Relaxed surfaces of VAlP4O14 (P-1)

Miller indices refer to the conventional cell with roughly a = 5.0 Å, b = 8.3 Å, c = 11.9 Å, alpha = 101.9°, beta = 87.0°, gamma = 90.8°. A slab's termination, or an adsorbate's site, needn't be the most stable one. Unless it was free, the lattice is the bulk crystal's, which may come from another functional.

A (01-1) slab (4 Al, 56 O, 16 P and 4 V atoms), relaxed in r2SCAN+rVV10:
80
Lattice="4.9883 0 0 -0.5059 12.9898 0 0 0 29.1671" pbc="T T F"
O 0.977 4.564 7.05
O 0.679 11.363 7.064
P 0.912 10.535 8.255
P 1.171 4.057 8.395
O 2.295 9.928 8.425
O -0.147 9.514 8.637
O 2.563 3.394 8.697
O 1.967 7.352 8.694
O 2.226 0.847 8.778
O 0.107 2.996 8.873
Al 3.355 8.558 8.925
O 4.739 0.474 8.974
O 4.441 7 8.958
V 3.627 1.96 9.108
P 0.84 6.748 9.459
P 1.12 0.133 9.632
O 1.064 5.16 9.565
O 0.843 11.596 9.596
O 3.199 8.645 10.698
O 3.475 1.969 10.799
O 1.191 0.637 11.036
O 0.933 7.165 10.982
O 3.237 4.038 12.011
P 3.282 9.055 12.115
O 2.961 10.581 12.164
P 3.559 2.51 12.296
O 4.131 6.262 12.555
O -0.014 2.371 12.729
O -0.307 8.853 12.702
O 3.889 12.782 12.703
V 0.722 7.276 12.772
Al 0.969 0.767 12.913
O 1.745 5.713 13.034
O 2.237 8.336 12.987
O 2.479 1.871 13.082
P 3.182 5.203 13.106
P 2.899 11.79 13.208
O 1.47 12.226 13.215
O 3.59 4.602 14.402
O 0.439 7.304 14.608
O 3.316 11.169 14.559
O 0.671 0.881 14.765
O 2.285 6.246 15.952
P 0.856 6.682 15.959
P 1.078 0.28 16.061
O 1.782 3.611 16.085
O 2.01 12.759 16.133
O 1.517 10.136 16.18
Al 3.291 4.716 16.254
O 4.275 3.111 16.438
V 3.032 11.197 16.395
O -0.134 5.691 16.464
O 4.062 9.619 16.465
O -0.377 12.211 16.612
P 0.701 2.972 16.871
O 0.794 7.892 17.003
P 0.473 9.418 17.052
O 1.024 1.445 17.157
O 3.07 4.846 18.131
O 2.821 11.308 18.185
O 0.785 3.513 18.368
O 0.556 9.828 18.469
P 3.141 5.35 19.535
O 3.196 0.323 19.602
O 2.912 6.876 19.571
P 2.915 11.724 19.708
V 0.634 3.523 20.059
O 4.51 5.009 20.193
Al 0.4 9.915 20.242
O 4.302 11.472 20.209
O 4.154 2.487 20.294
O 2.035 4.636 20.389
O 1.698 2.089 20.47
O 3.902 8.959 20.53
O 1.788 11.12 20.473
O 1.46 8.545 20.742
P 3.09 1.425 20.772
P 2.842 7.938 20.913
O 3.284 0.919 22.117
O 3.076 7.11 22.103

A (-111) slab (6 Al, 84 O, 24 P and 6 V atoms), relaxed in r2SCAN+rVV10 with the first 48 atoms held:
120
Lattice="9.6243 0 0 0.7542 13.0731 0 0 0 26.5671" pbc="T T F"
O 5.602 3.424 11.091
O 1.203 9.952 11.105
O 7.151 5.861 11.329
O 0.569 2.665 11.403
O 5.755 9.205 11.427
O 2.713 12.401 11.354
O 2.079 5.114 11.651
O 7.304 11.643 11.666
P 5.375 3.448 12.559
P 0.893 9.895 12.602
O 8.817 4.338 12.665
O 4.39 10.91 12.685
P 9.748 3.202 12.786
P 5.4 9.72 12.777
O 3.88 3.653 12.917
O 8.905 6.971 12.888
O 9.083 10.09 12.938
O 3.677 0.484 12.951
O 1.316 8.426 13.032
O 5.69 1.957 13.067
Al 7.579 5.663 13.126
V 3.176 12.158 13.129
O 3.948 6.232 13.229
O 9.186 12.711 13.2
O 1.862 10.827 13.338
O 6.249 4.348 13.367
V 2.634 4.9 13.438
Al 7.855 11.396 13.441
O 8.99 2.029 13.5
O 4.495 8.633 13.535
O 1.379 3.502 13.616
O 6.351 6.968 13.63
O 1.176 0.333 13.65
O 6.53 10.088 13.679
P 4.932 0.784 13.781
P 10.034 7.339 13.79
O 1.42 6.148 13.882
O 6.617 12.721 13.902
P 9.305 0.538 14.008
P 4.917 7.164 13.965
O 8.13 5.416 14.901
O 3.731 11.945 14.916
O 9.679 7.854 15.14
O 4.487 1.321 15.164
O 3.097 4.658 15.213
O 8.283 11.198 15.238
O 9.078 0.562 15.476
O 4.607 7.107 15.462
O 2.876 1.399 7.027
O 8.314 8.127 7.094
O 7.52 0.549 7.538
O 2.918 7.197 7.462
P 2.763 1.605 8.456
P 7.873 8.084 8.479
P 7.101 1.28 8.723
O 6.154 2.445 8.657
P 2.801 7.828 8.763
O 1.729 9.038 8.764
O 1.261 1.937 8.918
O 6.465 8.423 8.887
O 6.273 5.059 9.074
O 1.798 11.65 9.134
O 3.647 2.574 9.205
O 8.211 6.679 9.19
O 2.985 0.211 9.29
O 8.859 9.068 9.332
Al 5.056 3.702 9.416
O 1.368 4.426 9.402
O 6.575 10.971 9.373
O 8.417 1.876 9.486
O 3.988 8.396 9.501
V 10.205 10.177 9.453
V 9.727 3.003 9.707
Al 5.364 9.582 9.708
O 3.815 5.038 9.79
O 9 11.545 9.798
O 6.527 0.297 9.888
O 8.537 4.361 9.88
P 7.451 5.49 9.907
O 2.073 6.829 9.861
O 4.09 10.904 9.878
P 3.085 12.004 9.881
P 2.379 5.3 10.137
P 7.51 11.818 10.191
P 7.925 5.241 16.376
P 3.431 11.759 16.43
O 8.153 3.689 16.679
P 2.725 5.055 16.686
O 1.72 6.155 16.689
O 3.737 10.23 16.706
P 7.984 11.569 16.66
O 6.898 12.698 16.687
O 6.435 5.513 16.769
O 1.996 12.021 16.777
V 4.953 0.983 16.86
Al 0.447 7.477 16.859
O 6.263 2.11 17.081
V 5.23 6.882 17.114
O 1.823 8.663 17.066
Al 9.624 0.284 17.151
O 8.86 6.088 17.194
O 6.575 7.991 17.235
O 4.442 12.633 17.165
O 2.071 3.775 17.277
O 1.409 1.411 17.362
O 4.013 5.409 17.433
O 7.224 10.38 17.377
O 9.161 12 17.493
O 3.795 2.049 17.649
O 8.97 8.636 17.68
P 7.579 2.705 17.844
O 4.081 8.021 17.803
P 3.01 9.23 17.804
O 8.527 1.541 17.91
P 2.293 2.381 18.111
P 7.562 8.975 18.088
O 7.16 3.436 19.029
O 2.892 9.862 19.105
O 2.181 2.587 19.54
O 7.121 8.932 19.473

A (001) slab (2 Al, 28 O, 8 P and 2 V atoms), relaxed in r2SCAN+rVV10:
40
Lattice="4.9883 0 0 -0.1109 8.2968 0 0 0 26.094" pbc="T T F"
O 1.623 6.09 7.286
O 0.557 1.597 8.507
P 1.624 5.551 8.639
O 3.064 2.137 8.696
O 1.255 4.12 8.925
P 4.265 1.461 9.248
O 3.041 5.839 9.341
O 0.632 6.392 9.58
O 4.004 0.056 9.748
Al 1.625 2.518 9.691
V 4.135 6.648 10.467
O 4.707 2.484 10.57
O 1.757 0.919 10.779
O 2.429 3.377 11.119
O 4.446 4.912 11.386
P 3.871 3.528 11.47
O 2.642 7.032 11.624
P 1.565 8.102 11.766
O 0.178 7.473 11.89
O 4.168 2.944 12.898
O 1.943 0.513 13.196
O 0.833 4.28 14.204
P 4.435 3.651 14.328
O 3.358 4.721 14.47
P 2.129 8.225 14.624
O 1.554 6.841 14.708
O 3.682 0.079 14.975
O 4.354 2.537 15.315
O 1.404 0.972 15.524
V 1.865 5.106 15.627
O 2.107 3.4 16.346
Al 4.486 0.939 16.403
O 0.38 5.361 16.514
P 1.846 1.996 16.846
O 2.959 5.914 16.753
O 4.745 7.634 17.169
O 3.047 1.32 17.398
P 4.376 6.202 17.455
O 0.566 1.86 17.587
O 4.378 5.663 18.808

A (01-2) slab (4 Al, 56 O, 16 P and 4 V atoms), relaxed in r2SCAN+rVV10 with the first 30 atoms held:
80
Lattice="4.9883 0 0 -0.395 18.3054 0 0 0 26.7661" pbc="T T F"
O 3.684 7.666 11.341
O -0.231 12.29 11.521
O 2.321 11.729 11.613
O 3.059 14.117 11.644
O 0.831 17.364 11.956
O 3.433 0.451 12.161
O 1.889 6.077 12.531
O 1.147 3.667 12.583
O 4.413 5.485 12.677
O 0.562 10.115 12.707
P 0.833 5.17 13.054
Al 3.4 7.018 13.064
P 3.011 14.798 13.098
O 4.028 15.881 13.064
O 1.592 15.204 13.313
O 2.384 8.559 13.453
P 3.539 0.287 13.712
O -0.052 7.882 13.702
P 0.965 8.965 13.668
Al 0.577 16.745 13.702
O 3.414 13.648 14.059
O 4.552 18.277 14.089
O 3.225 1.79 14.183
O 2.087 17.686 14.236
O 0.939 5.006 14.605
O 3.146 6.398 14.81
O 0.917 9.646 15.122
O 4.208 11.473 15.245
O 1.655 12.034 15.153
O 0.293 16.097 15.425
O 4.554 12.437 7.225
O 2.023 12.701 7.211
O 0.509 16.205 7.359
Al 3.381 13.495 8.004
P 0.812 12.522 8.078
O 2.714 15.127 8.196
P 1.232 15.454 8.366
O 0.512 14.037 8.748
O 3.315 8.229 8.863
O 0.935 11.536 9.199
O 3.253 12.843 9.601
O 1.098 16.117 9.847
O 2.24 0.194 9.918
O 4.387 18.028 9.97
O 0.951 4.381 10.098
P 3.325 8.656 10.265
O 4.322 9.897 10.449
P 0.769 17.51 10.476
V 3.667 1.109 10.626
O 1.919 9.367 10.608
O 0.173 2.094 10.904
O 2.615 2.586 10.856
P 1.213 3.277 11
V 0.807 10.688 10.997
P 3.367 12.678 11.09
P 0.61 11.084 15.676
P 3.159 2.18 15.766
V 3.169 13.074 15.769
O 1.757 2.871 15.91
O 4.198 3.364 15.862
V 0.705 4.349 16.14
O 2.058 14.396 16.158
P 3.208 6.253 16.29
O 4.643 13.866 16.317
P 0.651 15.106 16.501
O 3.421 1.076 16.669
O 2.131 5.264 16.848
O 4.578 5.735 16.796
O 2.878 7.645 16.919
O 0.723 10.919 17.165
O 3.041 12.226 17.567
O 0.662 15.534 17.904
O 3.465 9.726 18.018
P 2.745 8.309 18.4
O 1.263 8.636 18.57
P 3.164 11.24 18.688
Al 0.595 10.268 18.763
O 3.468 7.558 19.407
O 4.411 11.325 19.541
O 1.953 11.062 19.555

A (-111) slab (10 Al, 140 O, 40 P and 10 V atoms), relaxed in r2SCAN+rVV10 with the first 80 atoms held:
200
Lattice="9.6243 0 0 0.7542 13.0731 0 0 0 34.1883" pbc="T T F"
O 1.862 10.827 13.338
O 6.249 4.348 13.367
V 2.634 4.9 13.438
Al 7.855 11.396 13.441
O 8.99 2.029 13.5
O 4.495 8.633 13.535
O 1.379 3.502 13.616
O 6.351 6.968 13.63
O 1.176 0.333 13.65
O 6.53 10.088 13.679
P 4.932 0.784 13.781
P 10.034 7.339 13.79
O 1.42 6.148 13.882
O 6.617 12.721 13.902
P 9.305 0.538 14.008
P 4.917 7.164 13.965
O 8.13 5.416 14.901
O 3.731 11.945 14.916
O 9.679 7.854 15.14
O 4.487 1.321 15.164
O 3.097 4.658 15.213
O 8.283 11.198 15.238
O 9.078 0.562 15.476
O 4.607 7.107 15.462
P 7.904 5.441 16.37
P 3.421 11.887 16.413
O 1.721 6.331 16.476
O 6.918 12.903 16.496
P 2.652 5.195 16.597
P 7.928 11.713 16.587
O 6.408 5.646 16.728
O 1.808 8.964 16.699
O 1.987 12.083 16.748
O 6.205 2.477 16.761
O 3.844 10.419 16.842
V 4.95 1.078 16.94
O 8.218 3.95 16.878
Al 0.483 7.655 16.937
O 1.335 1.631 17.011
O 6.476 8.225 17.04
O 4.39 12.82 17.148
O 8.777 6.341 17.178
V 5.162 6.893 17.249
Al 9.629 0.316 17.252
O 1.894 4.022 17.31
O 7.023 10.626 17.346
O 3.907 5.495 17.427
O 8.879 8.961 17.44
O 3.705 2.325 17.461
O 9.058 12.081 17.489
P 7.46 2.777 17.591
P 2.938 9.332 17.601
O 8.391 1.641 17.713
O 3.948 8.141 17.693
P 2.209 2.531 17.818
P 7.446 9.157 17.775
O 5.505 0.865 18.726
O 1.034 7.409 18.712
O 0.433 0.118 19.049
O 7.015 3.314 18.975
O 5.625 6.651 19.024
O 2.583 9.847 18.95
O 1.982 2.555 19.287
O 7.135 9.1 19.273
P 5.195 0.807 20.224
P 0.807 7.434 20.181
O 8.692 1.823 20.306
O 4.249 8.324 20.286
P 0.078 0.633 20.398
P 5.18 7.188 20.408
O 8.936 7.639 20.538
O 4.336 10.957 20.51
O 3.761 1.003 20.559
O 8.733 4.47 20.572
O 1.122 5.943 20.689
Al 3.011 9.648 20.747
O 6.372 12.412 20.653
V 7.478 3.071 20.75
O 3.863 3.624 20.821
O 9.004 10.218 20.851
O 2.892 1.364 7.023
O 8.364 8.206 7.133
O 2.899 7.166 7.436
O 7.58 0.554 7.531
P 2.771 1.593 8.448
P 7.902 8.076 8.505
P 7.137 1.259 8.723
O 6.176 2.411 8.668
P 2.807 7.819 8.728
O 1.724 9.019 8.746
O 1.271 1.939 8.902
O 6.489 8.383 8.921
O 6.29 5.004 9.049
O 8.23 6.627 9.126
O 1.806 11.616 9.143
O 3.659 2.559 9.194
O 2.978 0.205 9.3
Al 5.08 3.661 9.435
O 1.394 4.418 9.449
O 4.003 8.403 9.434
O 8.874 9.007 9.435
O 6.605 10.935 9.373
O 8.439 1.849 9.514
V 0.593 10.117 9.52
V 9.743 2.982 9.729
Al 5.38 9.563 9.705
O 3.854 5.024 9.772
O 9.028 11.509 9.79
O 6.551 0.26 9.863
O 8.555 4.336 9.869
P 7.464 5.46 9.87
O 2.113 6.822 9.856
O 4.12 10.902 9.871
P 3.095 11.979 9.859
P 2.427 5.3 10.132
P 7.54 11.79 10.181
O 5.584 3.352 11.122
O 1.23 9.894 11.148
O 7.149 5.855 11.28
O 0.579 2.648 11.42
O 5.714 9.208 11.429
O 2.727 12.369 11.35
O 2.184 5.143 11.665
O 7.348 11.644 11.659
P 5.37 3.427 12.597
O 8.811 4.339 12.634
P 0.897 9.882 12.671
O 4.389 10.918 12.662
P 9.741 3.212 12.808
P 5.387 9.734 12.791
O 3.683 0.5 12.933
O 8.909 6.98 12.877
O 3.882 3.618 12.958
O 9.079 10.069 12.95
O 5.722 1.951 13.102
Al 7.573 5.671 13.093
O 1.339 8.422 13.063
V 3.182 12.192 13.088
O 3.959 6.229 13.229
O 9.194 12.706 13.198
O 6.153 1.743 20.959
O 1.673 8.339 20.99
Al 2.539 2.301 21.095
O 4.39 6.02 21.086
V 7.684 8.853 21.1
O 9.527 12.623 21.125
O 6.23 4.354 21.23
O 1.787 10.976 21.238
O 1.203 0.991 21.311
O 6.429 7.471 21.255
P 0.371 4.759 21.38
P 5.48 11.311 21.397
O 6.478 10.127 21.526
P 9.97 11.163 21.517
O 1.301 3.633 21.555
P 4.743 4.545 21.592
O 7.928 2.828 22.523
O 3.519 9.4 22.529
O 9.533 5.324 22.768
O 8.139 8.676 22.838
O 5.152 11.837 22.76
O 2.963 2.116 22.908
O 9.636 11.151 23.041
O 4.528 4.62 23.067
P 3.326 9.255 24.007
P 7.685 2.672 24.056
O 7.999 1.149 24.333
P 2.648 2.512 24.319
O 1.557 3.636 24.319
O 3.561 7.711 24.325
P 7.771 9.066 24.329
O 6.747 10.143 24.317
O 6.258 2.947 24.417
O 1.838 9.536 24.398
V 0.369 4.99 24.459
Al 5.486 11.481 24.484
O 8.718 3.554 24.74
O 1.674 6.123 24.674
V 0.649 10.928 24.668
Al 5.032 4.311 24.753
O 4.261 10.109 24.816
O 1.992 12.038 24.754
O 6.864 12.642 24.754
O 7.134 7.767 24.888
O 6.454 5.413 24.994
O 9.06 9.428 25.045
O 1.882 1.345 25.063
O 3.822 2.967 25.139
O 8.841 6.032 25.286
O 4.377 12.661 25.267
O 9.142 12.026 25.443
P 7.306 0.153 25.46
O 3.936 5.56 25.521
P 2.975 6.713 25.466
P 7.341 6.378 25.74
P 2.965 12.969 25.683
O 2.532 7.417 26.658
O 7.213 0.805 26.752
O 2.503 12.839 27.056
O 7.22 6.607 27.165
